Relaxed structures from a DFT study of interstitial H in a stack of amorphous HfO2 between TaN(001) electrodes with 4.8 more O per nm²

They can include metastable forms and reference structures, such as a clean host or a free molecule. Learned potentials proposed many of the starting structures, and made any amorphous part.

A periodic cell (HHf57N65O126Ta65), relaxed in r2SCAN:
314
Lattice="11.2093 0 0 0 11.2093 0 -0.2153 0.2225 28.7962" pbc="T T T"
Ta 10.764 0.15 0.027
Ta 3.637 1.155 0.032
N 5.825 1.348 0.057
Ta 7.872 1.927 0.083
Ta 1.069 2.78 0.113
Ta 5.514 3.615 0.075
Ta 9.719 4.3 0.143
Ta 7.152 6.295 0.051
Ta 1.97 9.778 0.065
N 4.141 10.185 0.109
N 8.357 10.817 0.109
N 3.279 3.258 0.168
N 0.604 4.907 0.232
N 5.056 5.756 0.156
N 9.29 6.616 0.246
N 6.842 8.373 0.203
N 11.041 9.235 0.186
N 2.336 7.651 0.253
N 2.869 5.447 1.544
Ta 1.623 0.571 2.037
N 0.223 7.071 2.049
N 6.216 10.409 2.027
N 3.711 1.29 2.134
Ta 10.272 2.402 2.088
Ta 7.634 3.947 2.061
N 4.574 8.007 2.098
N 8.973 8.794 2.102
N 2.058 9.561 2.248
N 10.579 0.155 2.311
Ta 5.9 1.372 2.313
N 8.12 1.781 2.268
Ta 3.203 3.489 2.303
N 5.434 3.597 2.299
N 7.068 6.096 2.258
Ta 4.096 10.27 2.267
Ta 8.314 10.803 2.274
N 1.176 2.795 2.374
N 9.819 4.526 2.436
Ta 0.877 5.026 2.357
Ta 4.859 5.77 2.381
Ta 9.228 6.683 2.387
Ta 2.44 7.358 2.363
Ta 6.811 8.33 2.358
Ta 11.14 9.216 2.392
N 1.651 0.675 4.238
Ta 3.772 0.927 4.255
N 10.103 2.229 4.302
N 7.539 4.03 4.329
Ta 0.323 7.157 4.318
Ta 4.562 7.824 4.329
Ta 6.347 10.643 4.346
Ta 7.914 1.817 4.43
Ta 7.277 6.295 4.427
Ta 8.793 8.685 4.407
Ta 1.854 9.727 4.435
N 8.581 10.903 4.433
Ta 10.763 0.162 4.543
N 3.2 3.117 4.513
Ta 5.287 3.751 4.493
Ta 2.88 5.378 4.514
N 4.133 10.021 4.536
N 5.763 1.597 4.579
Ta 1.045 2.739 4.599
N 0.675 4.97 4.574
N 9.475 6.574 4.588
N 2.431 7.604 4.62
N 6.621 8.457 4.638
Ta 9.743 4.425 4.671
N 5.098 5.838 4.706
N 10.91 9.2 4.663
Ta 1.466 0.722 6.543
N 3.576 0.996 6.483
N 6.268 10.64 6.533
N 7.946 1.819 6.598
Ta 10.137 2.486 6.575
Ta 7.78 4.035 6.587
N 4.5 7.978 6.611
N 2.011 9.791 6.6
Ta 8.41 10.807 6.616
N 10.491 0.255 6.739
Ta 3.417 3.166 6.726
N 5.61 3.74 6.655
Ta 0.648 4.805 6.723
N 2.809 5.391 6.743
N 7.184 6.237 6.662
N 0.314 7.066 6.684
N 8.84 8.793 6.654
Ta 5.66 1.553 6.789
Ta 9.332 6.807 6.761
N 1.155 2.799 6.888
Ta 2.413 7.661 6.859
Ta 6.594 8.424 6.864
Ta 11.07 9.262 6.895
Ta 4.192 10.148 6.873
N 9.797 4.658 7.029
Ta 5 5.817 6.993
N 1.598 0.594 8.703
Ta 8.098 2.138 8.744
N 10.177 2.36 8.691
Ta 3.802 0.993 8.815
N 7.648 4.148 8.782
Ta 6.358 10.405 8.784
N 8.454 10.873 8.766
N 3.112 3.084 8.852
Ta 5.287 3.697 8.882
N 0.691 5.044 8.861
Ta 7.209 6.2 8.904
N 9.316 6.823 8.882
Ta 4.594 7.874 8.944
Ta 1.921 9.614 8.9
Ta 10.507 11.257 8.85
N 5.992 1.512 8.952
Ta 2.88 5.242 8.993
Ta 0.338 7.29 8.993
N 2.492 7.404 9.015
N 6.899 8.346 9.063
N 4.121 10.009 9.089
N 10.866 9.262 9.187
Ta 9.901 4.473 9.324
N 5.015 5.783 9.312
Ta 0.936 2.472 9.444
Ta 8.822 8.745 9.743
O 11.059 0.842 10.584
O 8.021 2.233 10.752
O 10.969 3.472 10.841
O 6.264 10.648 10.802
O 4.07 0.861 10.919
O 5.192 3.489 10.876
O 2.653 4.92 10.93
O 7.2 5.894 10.893
O 0.671 7.131 11.024
O 2.168 9.707 10.996
O 1.867 2.187 11.128
O 9.77 5.413 11.054
O 4.692 7.915 11.082
H 7.858 10.622 11.23
Hf 6.056 1.484 11.27
O 8.831 10.412 11.284
O 8.627 8.02 11.461
Hf 5.308 5.965 11.572
Hf 4.231 9.958 11.573
Hf 0.689 5.194 11.918
Hf 3.407 3.063 12.222
Hf 0.799 0.798 12.349
Hf 8.66 6.19 12.54
Hf 1.322 8.464 12.513
Hf 8.895 2.567 12.574
O 0.1 10.106 12.669
O 7.481 1.178 12.876
O 5.135 2.249 13.014
O 7.878 4.266 12.991
O 4.34 4.877 13.005
Hf 9.318 9.487 13.025
O 6.54 6.648 13.095
O 5.258 10.733 13.108
O 1.853 4.012 13.214
O 10.316 7.748 13.233
O 2.522 1.263 13.34
O 10.592 1.767 13.324
O 1.617 6.525 13.343
O 3.149 9.111 13.261
O 10.52 5.228 13.487
Hf 5.947 0.903 14.244
O 7.708 8.935 14.218
Hf 3.002 5.185 14.533
O 9.467 10.758 14.596
O 8.646 2.625 14.722
O 4.262 6.94 14.654
O 8.514 6.19 14.829
Hf 6.282 7.535 14.85
O 1.157 8.538 14.812
Hf 11.065 6.658 14.874
Hf 7.483 4.274 15.026
O 3.362 3.177 15.099
O 0.659 0.394 15.227
Hf 2.518 1.199 15.347
Hf 3.254 8.529 15.332
Hf 10.015 1.394 15.546
O 4.433 0.665 15.603
O 5.163 9.19 15.698
O 7.039 0.126 15.785
O 1.632 6.13 15.839
O 6.173 2.988 15.887
O 10.008 8.286 15.903
O 6.317 5.846 16.066
Hf 8.317 9.765 16.067
Hf 0.346 9.78 16.168
O -0.041 2.854 16.304
O 2.536 10.246 16.475
O 7.349 8.042 16.696
O 3.753 5.098 16.751
O 10.543 5.703 16.795
Hf 4.364 3.188 16.924
O 8.405 4.318 16.889
Hf 8.625 6.454 16.923
O 9.892 10.758 17.005
Hf 5.453 10.735 17.07
O 2.697 2.008 17.207
O 3.488 7.617 17.236
O 9.021 1.816 17.467
Hf 10.357 3.849 17.746
O 5.418 1.537 17.849
Hf 2.107 6.159 17.837
Hf 5.247 6.358 17.851
O 0.832 8.858 17.907
O 7.186 10.151 17.952
O 0.861 0.491 18.066
Hf 7.26 2.689 18.06
O 5.743 4.227 18.374
O 9.418 7.575 18.43
O 1.26 4.307 18.463
O 7.321 6.267 18.658
Hf 2.281 10.293 18.687
O 4.429 10.56 18.832
Hf 10.199 0.288 18.925
Hf 1.715 2.279 18.928
O 5.569 8.043 19.122
Hf 7.605 8.477 19.139
O 10.897 2.365 19.2
O 3.662 3.049 19.221
O 3.739 5.881 19.157
O 8.516 3.65 19.352
O 0.985 6.755 19.497
Hf 10.878 8.356 19.577
O 9.284 9.777 19.581
Hf 4.703 1.303 19.842
O 6.794 1.59 19.793
O 2.664 0.783 19.966
O 0.56 10.222 20.036
O 2.792 9.012 20.171
O 10.311 4.973 20.283
Hf 4.531 4.467 20.376
Hf 8.201 5.39 20.395
O 9.178 1.138 20.457
O 8.415 7.348 20.797
Hf 4.766 9.082 20.775
Hf 10.016 2.915 21.013
Hf 1.099 5.37 21.041
O 6.982 9.441 20.987
O 6.338 4.907 21.225
Hf 7.47 0.341 21.295
O 0.975 3.192 21.319
O 5.291 11.266 21.368
O 4.878 2.71 21.497
O 3.092 4.979 21.645
O 10.914 8.429 21.704
O 4.748 7.424 21.811
Hf 1.623 9.592 21.875
O 8.578 4.159 22.118
O 1.892 7.158 22.107
Hf 8.604 8.599 22.393
O 3.542 9.941 22.39
O 8.909 10.611 22.442
O 0.831 11.287 22.602
O 7.211 1.685 22.705
O 10.349 1.93 22.713
O 0.1 5.352 22.748
Hf 6.311 3.504 22.844
Hf 3.691 6.417 23.123
O 9.372 6.896 23.18
Hf 4.421 0.293 23.326
Hf 1.047 2.37 23.312
Hf 0.308 7.354 23.491
Hf 9.444 4.892 23.839
Hf 10.351 11.125 23.752
O 2.803 1.378 23.916
O 4.813 4.732 23.856
O 7.405 8.405 24.02
O 1.478 9.025 23.975
O 6.22 10.845 24.008
O 10.046 9.061 24.208
O 5.273 2.144 24.329
O 2.117 3.815 24.34
O 4.542 7.953 24.518
O 7.558 3.475 24.555
O 2.134 6.617 24.608
O 10.767 3.556 24.651
O 9.034 1.008 24.825
O 0.48 1.118 25.001
O 8.079 5.826 24.961
O 3.756 10.434 25.02
Hf 7.097 1.344 25.054
O 10.687 6.261 25.089
Hf 8.946 7.647 25.333
Hf 6.054 9.286 25.3
Hf 3.924 3.447 25.371
Hf 2.841 8.425 25.487
Hf 0.978 4.904 25.7
Hf 2.252 0.408 25.788
Hf 10.062 2.264 26.31
Hf 7.393 4.521 26.402
O 7.858 9.001 26.508
O 6.338 11.199 26.515
O 2.872 4.751 26.578
O 3.407 1.744 26.66
O 7.832 2.271 26.79
O 5.405 3.841 26.76
O 9.422 4.357 26.824
O 1.908 9.848 26.782
O 0.656 3.212 26.895
O 10.292 0.347 26.961
O 6.897 6.452 26.967
O 10.042 8.03 27.048
O 1.038 6.545 27.082
O 3.526 7.27 27.061
O 5.108 9.126 27.092
Ta 2.634 5.871 28.267
Ta 8.706 8.962 28.353
Ta 6.021 10.604 28.355
N 1.375 0.931 28.499
N 9.845 2.412 28.649
N 7.37 4.344 28.63
Ta -0.029 7.315 28.59
Ta 4.371 8.132 28.689

A periodic cell (HHf57N65O126Ta65), relaxed in r2SCAN:
314
Lattice="11.2093 0 0 0 11.2093 0 -0.2153 0.2225 28.7962" pbc="T T T"
Ta 10.736 0.124 0.012
Ta 7.073 6.249 0.03
Ta 3.648 1.112 0.058
N 5.807 1.3 0.051
Ta 7.856 1.888 0.076
Ta 1.033 2.745 0.111
Ta 5.495 3.553 0.079
Ta 9.696 4.253 0.13
Ta 1.919 9.735 0.086
N 4.115 10.131 0.12
N 8.328 10.778 0.099
N 3.245 3.211 0.183
N 0.565 4.864 0.225
N 5.001 5.699 0.168
N 9.235 6.557 0.219
N 6.8 8.335 0.193
N 10.996 9.21 0.173
N 2.31 7.606 0.258
N 2.817 5.395 1.558
N 0.171 7.033 2.019
N 6.172 10.361 2.029
Ta 1.578 0.482 2.074
Ta 10.243 2.33 2.073
Ta 7.584 3.895 2.054
N 4.534 7.954 2.111
N 8.935 8.736 2.077
N 3.667 1.232 2.15
N 10.546 0.087 2.327
Ta 5.869 1.305 2.321
N 8.074 1.752 2.309
Ta 3.159 3.436 2.308
N 5.391 3.539 2.304
N 7.013 6.063 2.251
N 2.016 9.491 2.313
Ta 4.043 10.212 2.258
Ta 8.276 10.781 2.254
N 1.142 2.721 2.374
N 9.771 4.441 2.435
Ta 0.81 4.966 2.356
Ta 4.81 5.712 2.387
Ta 9.177 6.599 2.365
Ta 2.388 7.311 2.361
Ta 6.776 8.3 2.354
Ta 11.107 9.177 2.353
N 1.6 0.578 4.293
Ta 3.758 0.878 4.278
N 10.118 2.191 4.277
N 7.501 3.958 4.323
Ta 0.337 6.994 4.276
Ta 4.503 7.742 4.341
Ta 7.252 6.207 4.431
Ta 8.73 8.555 4.396
Ta 6.328 10.578 4.352
N 8.546 10.774 4.377
Ta 7.987 1.758 4.522
N 3.163 3.052 4.532
Ta 5.247 3.666 4.492
Ta 2.846 5.308 4.534
N 9.463 6.489 4.544
N 10.87 9.05 4.515
Ta 1.82 9.662 4.518
N 4.108 9.957 4.528
Ta 10.667 0.07 4.584
N 5.798 1.537 4.585
Ta 1.019 2.633 4.616
N 0.641 4.844 4.602
N 2.394 7.536 4.632
N 6.553 8.375 4.604
Ta 9.688 4.356 4.688
N 5.066 5.757 4.693
N 3.533 0.91 6.496
N 6.298 10.559 6.532
Ta 1.377 0.657 6.584
Ta 10.13 2.359 6.611
Ta 7.729 3.97 6.566
N 0.213 7.005 6.626
N 4.428 7.889 6.602
N 8.802 8.717 6.607
Ta 8.44 10.846 6.562
Ta 3.385 3.064 6.747
N 5.555 3.656 6.657
N 2.758 5.286 6.745
N 7.14 6.138 6.665
Ta 9.317 6.66 6.724
Ta 11.008 9.254 6.659
N 1.996 9.727 6.67
Ta 5.649 1.466 6.802
N 7.923 1.814 6.792
Ta 0.564 4.728 6.754
Ta 6.578 8.332 6.83
Ta 4.202 10.064 6.81
N 10.498 0.183 6.932
N 1.124 2.742 6.899
Ta 2.276 7.543 6.866
Ta 4.969 5.752 6.978
N 9.721 4.506 7.104
N 1.538 0.473 8.748
N 10.21 2.258 8.72
N 7.539 4.034 8.702
N 8.387 10.78 8.674
Ta 3.759 0.879 8.801
N 0.639 5.072 8.823
Ta 6.306 10.293 8.779
N 3.063 3.005 8.868
Ta 5.245 3.611 8.888
Ta 7.177 6.145 8.894
N 9.28 6.753 8.866
Ta 4.577 7.784 8.914
N 10.908 9.204 8.891
Ta 1.98 9.486 8.877
N 5.906 1.429 8.96
Ta 8.071 1.942 8.992
Ta 2.842 5.214 8.992
Ta 0.362 7.178 8.959
N 2.518 7.33 9.046
N 6.88 8.265 9.034
N 4.11 9.909 9.022
Ta 10.389 11.217 9.189
N 5.01 5.696 9.295
Ta 9.806 4.286 9.443
Ta 1.035 2.371 9.485
Ta 8.826 8.708 9.643
H 7.748 1.014 10.471
O -0.065 0.945 10.715
O 8.664 3.009 10.666
O 0.004 3.562 10.791
O 6.181 10.443 10.764
O 3.988 0.665 10.887
O 5.143 3.362 10.864
O 2.651 4.932 10.936
O 7.218 5.857 10.878
O 2.222 9.559 10.939
O 9.495 10.258 10.862
O 0.665 7.171 11.008
O 4.673 7.852 11.043
O 9.802 5.412 11.144
O 1.967 2.16 11.181
Hf 5.924 1.276 11.251
O 8.517 8.106 11.434
Hf 5.328 5.977 11.568
Hf 4.257 9.885 11.577
Hf 0.685 5.265 11.932
Hf 3.42 3.153 12.282
Hf 0.83 0.954 12.537
Hf 8.651 6.305 12.533
Hf 1.356 8.524 12.504
Hf 8.89 2.796 12.629
O 7.524 1.377 12.675
O 0.238 10.235 12.713
Hf 9.386 9.615 12.791
O 5.121 2.322 13.042
O 4.353 4.947 13.027
O 6.511 6.761 13.044
O 5.365 10.933 12.992
O 7.819 4.43 13.078
O 10.371 7.912 13.183
O 1.854 4.099 13.261
O 3.219 9.182 13.272
O 2.59 1.381 13.412
O 10.603 2.016 13.396
O 1.641 6.614 13.357
O 10.518 5.363 13.537
O 7.755 9.002 14.105
Hf 6.054 1.052 14.216
O 9.391 10.925 14.361
Hf 3.015 5.27 14.571
O 4.291 7.009 14.673
O 8.523 2.674 14.767
O 8.449 6.342 14.82
Hf 6.338 7.622 14.819
O 1.229 8.645 14.826
Hf -0.091 6.801 14.866
O 0.693 0.483 15.139
Hf 7.447 4.392 15.088
O 3.355 3.266 15.176
Hf 3.308 8.599 15.348
Hf 2.585 1.235 15.403
Hf 10.005 1.477 15.454
O 4.523 0.742 15.554
O 5.215 9.278 15.67
O 7.094 0.224 15.758
O 10.075 8.434 15.848
O 1.669 6.255 15.861
Hf 8.376 9.849 15.889
O 6.143 3.124 15.96
O 6.322 5.959 16.101
Hf 0.426 9.876 16.192
O -0.101 2.918 16.317
O 2.578 10.367 16.477
O 10.562 5.821 16.747
O 7.41 8.172 16.651
O 3.767 5.209 16.787
O 9.925 10.908 16.799
O 8.435 4.419 16.899
Hf 8.643 6.564 16.912
Hf 4.328 3.29 16.993
Hf 5.519 10.831 17.05
O 2.681 2.041 17.261
O 3.542 7.731 17.266
O 8.95 1.847 17.486
Hf 10.404 3.997 17.744
O 5.427 1.634 17.856
Hf 2.14 6.287 17.867
Hf 5.274 6.459 17.88
O 0.9 8.891 17.898
O 7.256 10.274 17.929
Hf 7.242 2.803 18.076
O 0.807 0.486 18.155
O 5.744 4.338 18.43
O 9.471 7.701 18.36
O 1.284 4.395 18.451
Hf 10.044 0.507 18.733
O 7.379 6.366 18.651
Hf 2.34 10.312 18.739
O 4.477 10.655 18.8
Hf 1.706 2.326 18.994
O 5.652 8.133 19.116
Hf 7.686 8.603 19.075
O 10.881 2.473 19.154
O 3.663 3.122 19.242
O 3.76 5.981 19.192
O 8.526 3.752 19.354
O 1.005 6.835 19.527
O 9.392 9.925 19.476
Hf 10.899 8.444 19.609
Hf 4.726 1.354 19.843
O 6.81 1.671 19.799
O 2.692 0.834 19.983
O 0.773 10.104 20.132
O 2.97 9.017 20.166
O 10.347 5.034 20.271
O 9.19 1.224 20.437
Hf 4.566 4.542 20.387
Hf 8.244 5.476 20.407
O 8.556 7.453 20.728
Hf 4.875 9.092 20.816
Hf 10.042 2.975 21.009
Hf 1.131 5.42 21.035
O 7.075 9.504 20.964
O 6.384 4.97 21.245
Hf 7.508 0.403 21.289
O 1.021 3.215 21.261
O 5.33 11.313 21.369
O 4.909 2.775 21.499
O 3.111 5.031 21.659
O 10.913 8.458 21.744
O 4.831 7.42 21.834
Hf 1.728 9.533 21.89
O 8.627 4.199 22.115
O 1.932 7.239 22.117
Hf 8.66 8.638 22.386
O 3.634 9.922 22.424
O 8.962 10.652 22.413
O 0.921 11.266 22.633
O 7.246 1.717 22.716
O 10.415 1.934 22.675
O 0.139 5.38 22.738
Hf 6.336 3.539 22.845
Hf 3.742 6.432 23.154
O 9.371 6.9 23.175
Hf 4.457 0.302 23.34
Hf 1.096 2.37 23.293
Hf 0.33 7.375 23.503
Hf 10.412 11.138 23.719
O 2.861 1.422 23.946
O 4.841 4.739 23.87
Hf 9.448 4.915 23.866
O 7.437 8.438 24.008
O 1.506 9.023 24.033
O 6.248 10.848 24.007
O 10.072 9.081 24.204
O 5.317 2.153 24.332
O 2.138 3.826 24.318
O 7.602 3.503 24.547
O 4.566 7.947 24.529
O 10.784 3.568 24.635
O 2.165 6.611 24.612
O 9.072 1.018 24.8
O 0.51 1.147 24.982
Hf 7.131 1.337 25.041
O 8.101 5.858 25.017
O 3.772 10.441 25.026
O 10.708 6.269 25.082
Hf 8.973 7.675 25.324
Hf 6.075 9.278 25.302
Hf 3.923 3.402 25.366
Hf 2.868 8.427 25.515
Hf 0.998 4.897 25.685
Hf 2.257 0.39 25.788
Hf 10.075 2.258 26.291
Hf 7.373 4.507 26.405
O 7.839 8.943 26.529
O 6.352 11.166 26.505
O 2.879 4.711 26.584
O 3.4 1.715 26.682
O 7.821 2.247 26.779
O 5.397 3.791 26.759
O 9.409 4.332 26.821
O 1.909 9.847 26.796
O 10.33 0.338 26.939
O 0.657 3.198 26.892
O 6.754 6.398 26.963
O 1.04 6.495 27.088
O 3.519 7.234 27.076
O 10.038 7.994 27.059
O 5.069 9.111 27.072
Ta 2.627 5.822 28.278
Ta 5.996 10.569 28.338
Ta 8.702 8.897 28.386
N 1.372 0.909 28.554
N 9.822 2.382 28.625
N 7.348 4.316 28.623
Ta -0.042 7.253 28.601
Ta 4.351 8.107 28.69

A periodic cell (HHf57N65O126Ta65), relaxed in r2SCAN:
314
Lattice="11.2093 0 0 0 11.2093 0 -0.2153 0.2225 28.7962" pbc="T T T"
Ta 10.76 0.149 0.027
Ta 3.635 1.156 0.032
N 5.823 1.352 0.059
Ta 7.872 1.927 0.087
Ta 1.064 2.779 0.114
Ta 5.513 3.619 0.078
Ta 9.718 4.301 0.146
Ta 7.146 6.292 0.053
Ta 1.966 9.78 0.066
N 4.135 10.186 0.106
N 8.356 10.817 0.109
N 3.277 3.26 0.169
N 0.6 4.909 0.236
N 5.053 5.755 0.157
N 6.841 8.371 0.204
N 11.039 9.234 0.188
N 9.285 6.618 0.251
N 2.331 7.649 0.255
N 2.865 5.445 1.546
Ta 1.621 0.571 2.039
N 6.21 10.411 2.015
N 3.711 1.289 2.133
Ta 10.268 2.404 2.087
Ta 7.627 3.949 2.066
N 0.219 7.071 2.056
N 4.571 8.006 2.097
N 8.971 8.794 2.105
N 2.056 9.558 2.246
N 10.574 0.157 2.305
Ta 5.9 1.374 2.314
N 8.119 1.782 2.271
Ta 3.201 3.489 2.304
N 5.43 3.596 2.306
N 7.067 6.099 2.264
Ta 4.091 10.269 2.265
Ta 8.306 10.8 2.275
N 1.174 2.794 2.374
N 9.814 4.525 2.441
Ta 0.873 5.022 2.362
Ta 4.855 5.768 2.384
Ta 9.227 6.686 2.391
Ta 2.435 7.355 2.365
Ta 6.806 8.333 2.357
Ta 11.138 9.219 2.393
N 1.652 0.677 4.242
Ta 3.773 0.927 4.253
N 10.102 2.229 4.305
N 7.535 4.033 4.341
Ta 0.32 7.157 4.321
Ta 4.552 7.819 4.327
Ta 6.338 10.64 4.34
Ta 7.914 1.818 4.429
Ta 7.274 6.301 4.436
Ta 8.785 8.68 4.409
Ta 1.852 9.726 4.433
N 8.571 10.901 4.44
Ta 10.762 0.157 4.53
N 3.194 3.11 4.509
Ta 5.28 3.746 4.505
Ta 2.875 5.372 4.519
N 4.127 10.016 4.531
N 5.765 1.593 4.583
Ta 1.041 2.745 4.598
N 0.668 4.973 4.579
N 9.475 6.57 4.587
N 2.423 7.598 4.62
N 6.61 8.458 4.635
Ta 9.736 4.425 4.678
N 5.094 5.834 4.706
N 10.903 9.197 4.659
Ta 1.457 0.709 6.55
N 3.572 0.989 6.483
N 6.272 10.643 6.532
N 7.942 1.815 6.596
Ta 10.132 2.487 6.575
Ta 7.771 4.029 6.602
N 4.494 7.979 6.607
N 2.015 9.785 6.602
Ta 8.409 10.798 6.634
N 10.479 0.253 6.701
Ta 3.412 3.16 6.718
N 5.602 3.741 6.665
Ta 0.648 4.791 6.726
N 2.803 5.388 6.746
N 7.171 6.232 6.665
N 0.305 7.054 6.709
N 8.836 8.786 6.651
Ta 5.66 1.551 6.793
Ta 9.31 6.797 6.756
N 1.153 2.785 6.884
Ta 2.411 7.661 6.855
Ta 6.586 8.423 6.863
Ta 11.066 9.254 6.888
Ta 4.198 10.146 6.861
N 9.792 4.658 7.04
Ta 4.993 5.82 7
N 1.578 0.617 8.707
Ta 8.087 2.125 8.742
N 10.158 2.349 8.69
Ta 3.797 1.024 8.814
N 7.64 4.14 8.811
Ta 6.336 10.401 8.796
N 8.458 10.871 8.776
Ta 10.581 11.252 8.808
N 3.126 3.089 8.856
Ta 5.312 3.687 8.901
N 0.698 4.964 8.901
Ta 7.199 6.206 8.907
N 9.3 6.843 8.875
Ta 4.587 7.882 8.941
Ta 1.897 9.617 8.903
N 5.99 1.489 8.964
Ta 2.887 5.218 8.992
Ta 0.33 7.293 9.004
N 2.478 7.399 9
N 6.884 8.344 9.064
N 4.081 10.022 9.058
N 10.85 9.241 9.172
Ta 9.866 4.487 9.326
N 5.005 5.781 9.321
Ta 0.887 2.527 9.46
Ta 8.787 8.801 9.742
O 11.018 0.82 10.598
O 8.061 2.1 10.759
O 6.159 10.601 10.781
O 4.036 0.907 10.92
O 5.215 3.461 10.87
O 10.871 3.45 10.891
O 2.667 4.925 10.936
O 7.194 5.926 10.895
H 8.762 0.089 11.014
O 9.765 5.454 11.039
O 0.673 7.139 11.029
O 2.154 9.72 10.995
O 1.823 2.22 11.128
O 4.666 7.929 11.081
Hf 6.062 1.401 11.315
O 8.894 10.375 11.258
O 8.61 8.069 11.466
Hf 5.298 6 11.575
Hf 4.223 9.992 11.575
Hf 0.695 5.196 11.914
Hf 3.423 3.064 12.192
Hf 0.799 0.796 12.34
Hf 8.656 6.227 12.53
Hf 1.334 8.475 12.521
Hf 8.939 2.628 12.556
O 0.116 10.107 12.709
O 7.528 1.216 12.915
O 5.15 2.298 13.019
O 7.877 4.296 12.973
O 4.342 4.888 12.994
Hf 9.316 9.501 13.04
O 6.54 6.675 13.094
O 5.266 10.874 13.061
O 1.861 4.016 13.203
O 10.294 7.756 13.24
O 2.526 1.268 13.323
O 10.594 1.757 13.329
O 1.611 6.528 13.338
O 3.164 9.133 13.271
O 10.517 5.233 13.474
O 7.71 8.945 14.236
Hf 5.978 0.997 14.278
Hf 3.004 5.181 14.523
O 9.481 10.758 14.613
O 8.692 2.68 14.713
O 4.264 6.941 14.651
O 8.516 6.2 14.828
O 1.161 8.534 14.815
Hf 11.064 6.658 14.874
Hf 6.286 7.542 14.857
Hf 7.49 4.289 15.011
O 3.363 3.178 15.094
O 0.67 0.401 15.234
Hf 2.53 1.203 15.329
Hf 3.255 8.525 15.338
Hf 10.027 1.406 15.537
O 4.441 0.663 15.596
O 5.168 9.191 15.691
O 7.049 0.134 15.794
O 6.17 2.972 15.83
O 1.635 6.128 15.835
O 10.012 8.288 15.914
O 6.319 5.848 16.064
Hf 8.322 9.77 16.082
Hf 0.35 9.786 16.168
O -0.018 2.852 16.303
O 2.543 10.24 16.477
O 3.758 5.092 16.749
O 7.355 8.043 16.711
O 10.543 5.695 16.782
Hf 4.373 3.184 16.913
O 8.398 4.323 16.89
Hf 8.628 6.451 16.927
O 9.899 10.761 17.018
Hf 5.457 10.735 17.063
O 2.71 2.002 17.198
O 3.496 7.612 17.237
O 9.031 1.838 17.447
Hf 10.357 3.838 17.735
O 5.431 1.539 17.84
Hf 2.114 6.147 17.832
Hf 5.251 6.354 17.851
O 0.835 8.861 17.908
O 7.185 10.151 17.959
O 0.873 0.489 18.06
Hf 7.27 2.688 18.067
O 5.754 4.216 18.353
O 9.425 7.548 18.448
O 1.263 4.302 18.457
O 7.317 6.262 18.661
Hf 2.288 10.294 18.684
O 4.433 10.563 18.826
Hf 10.22 0.272 18.939
Hf 1.722 2.278 18.913
O 5.57 8.043 19.125
Hf 7.606 8.47 19.141
O 10.904 2.36 19.199
O 3.669 3.047 19.214
O 3.747 5.873 19.156
O 8.522 3.645 19.357
O 0.995 6.748 19.494
Hf 10.889 8.347 19.574
O 9.29 9.762 19.578
Hf 4.707 1.301 19.836
O 6.796 1.593 19.795
O 2.667 0.785 19.962
O 0.558 10.228 20.034
O 2.792 9.014 20.171
O 10.313 4.974 20.29
Hf 4.529 4.461 20.379
Hf 8.204 5.388 20.397
O 9.18 1.131 20.453
O 8.396 7.343 20.807
Hf 4.768 9.081 20.775
Hf 10.02 2.912 21.01
Hf 1.099 5.369 21.045
O 6.983 9.444 20.986
O 6.339 4.899 21.222
Hf 7.471 0.341 21.294
O 0.973 3.195 21.326
O 5.291 11.265 21.365
O 4.875 2.705 21.499
O 3.094 4.977 21.646
O 10.919 8.424 21.7
O 4.75 7.425 21.813
Hf 1.625 9.594 21.877
O 8.579 4.158 22.119
O 1.896 7.156 22.109
Hf 8.601 8.599 22.395
O 3.543 9.942 22.391
O 8.91 10.611 22.442
O 0.83 11.286 22.603
O 7.21 1.683 22.706
O 10.348 1.927 22.712
Hf 6.312 3.501 22.845
O 0.102 5.354 22.753
Hf 3.693 6.418 23.126
O 9.374 6.897 23.181
Hf 4.423 0.295 23.323
Hf 1.046 2.369 23.313
Hf 0.309 7.355 23.492
Hf 9.444 4.893 23.839
Hf 10.349 11.127 23.753
O 2.802 1.376 23.915
O 4.814 4.732 23.857
O 7.405 8.405 24.023
O 1.48 9.026 23.975
O 6.22 10.846 24.008
O 10.047 9.062 24.209
O 5.273 2.144 24.331
O 2.117 3.813 24.341
O 4.542 7.952 24.52
O 7.556 3.475 24.556
O 2.135 6.618 24.61
O 10.765 3.556 24.65
O 9.032 1.008 24.826
O 0.48 1.118 25.002
O 8.079 5.826 24.962
O 3.758 10.434 25.02
Hf 7.096 1.343 25.058
O 10.687 6.262 25.09
Hf 8.947 7.647 25.335
Hf 6.053 9.288 25.303
Hf 3.924 3.449 25.373
Hf 2.842 8.426 25.489
Hf 0.977 4.904 25.699
Hf 2.254 0.408 25.786
Hf 10.061 2.264 26.312
Hf 7.394 4.52 26.403
O 7.858 9.001 26.51
O 6.336 11.198 26.517
O 2.871 4.751 26.578
O 3.405 1.745 26.66
O 7.83 2.271 26.792
O 5.404 3.842 26.763
O 9.421 4.358 26.826
O 1.907 9.849 26.781
O 0.654 3.214 26.895
O 10.288 0.346 26.962
O 6.897 6.452 26.969
O 1.035 6.543 27.084
O 3.523 7.269 27.064
O 10.04 8.027 27.051
O 5.106 9.124 27.093
Ta 2.631 5.869 28.269
Ta 8.704 8.963 28.355
Ta 6.016 10.601 28.36
N 1.372 0.933 28.501
N 9.844 2.412 28.649
N 7.37 4.343 28.633
Ta -0.031 7.312 28.592
Ta 4.369 8.131 28.692
